Relaxed point defects in Mg2VO4Br (Pbcm)

Each is one defect in a periodic cell, named by the atoms that it adds and removes. Nearby atoms may have rearranged, and its site needn't be the most stable one. Unless it was free, the lattice is the bulk crystal's, which may come from another functional.

F in place of one O atom (Br8FMg16O31V8, atomic moments summing to 0.9 μB), relaxed in r2SCAN:
64
Lattice="7.491 -6.0564 0 -7.491 -6.0564 0 0 0 -10.9292" pbc="T T T"
Mg 0.398 -10.595 -10.916
V -5.091 -7.583 -10.922
V 2.41 -7.562 -10.922
Mg 0.391 -4.546 -10.887
O -1.312 -9.312 -10.796
O -6.171 -6.273 -10.827
O 1.289 -6.29 -10.79
O -1.349 -3.254 -10.814
O -3.437 -4.716 -9.562
O -4.122 -7.751 -9.504
O 3.378 -7.731 -9.501
O 4.101 -4.713 -9.517
Br 1.024 -10.368 -8.225
Mg 3.441 -9.312 -8.216
Br -1.079 -7.358 -8.21
Mg -3.489 -6.291 -8.224
Mg 4.043 -6.284 -8.2
Br 1.089 -4.342 -8.196
Mg 3.465 -3.269 -8.194
Br -1.049 -1.284 -8.238
O -3.457 -4.714 -6.956
O -4.084 -7.746 -6.887
O 3.417 -7.735 -6.889
O 4.128 -4.711 -6.894
O -1.286 -9.317 -5.591
O -6.164 -6.285 -5.618
O 1.37 -6.272 -5.576
V -2.401 -4.617 -5.574
O -1.235 -3.291 -5.638
Mg 0.417 -10.604 -5.512
V -5.046 -7.561 -5.464
Mg -0.374 -7.572 -5.469
V 2.453 -7.574 -5.465
V 5.094 -4.549 -5.471
Mg -0.401 -1.554 -5.507
O 1.347 -8.869 -5.362
O 6.19 -5.848 -5.357
Mg 0.405 -4.539 -5.401
O 1.374 -2.809 -5.305
O -1.233 -5.851 -5.24
O 4.119 -4.371 -4.051
O 3.415 -7.423 -4.028
O -4.069 -7.343 -4.041
F -3.487 -4.341 -4.002
Br 1.049 -10.812 -2.75
Mg -3.436 -8.843 -2.748
Mg 4.05 -8.794 -2.673
Br -1.044 -7.813 -2.697
Mg -4.115 -5.855 -2.667
Mg 3.462 -5.809 -2.74
Br 1.09 -4.75 -2.693
Br -1.052 -1.739 -2.718
O -3.383 -4.379 -1.481
O -4.116 -7.435 -1.416
O 3.394 -7.365 -1.403
O 4.113 -4.361 -1.433
O 1.33 -8.868 -0.141
O -1.331 -5.835 -0.12
O 6.178 -5.828 -0.141
O 1.278 -2.801 -0.101
Mg -0.416 -7.574 -0.007
V -2.439 -4.549 -0.027
V 5.072 -4.541 -0.008
Mg -0.427 -1.515 -0.001
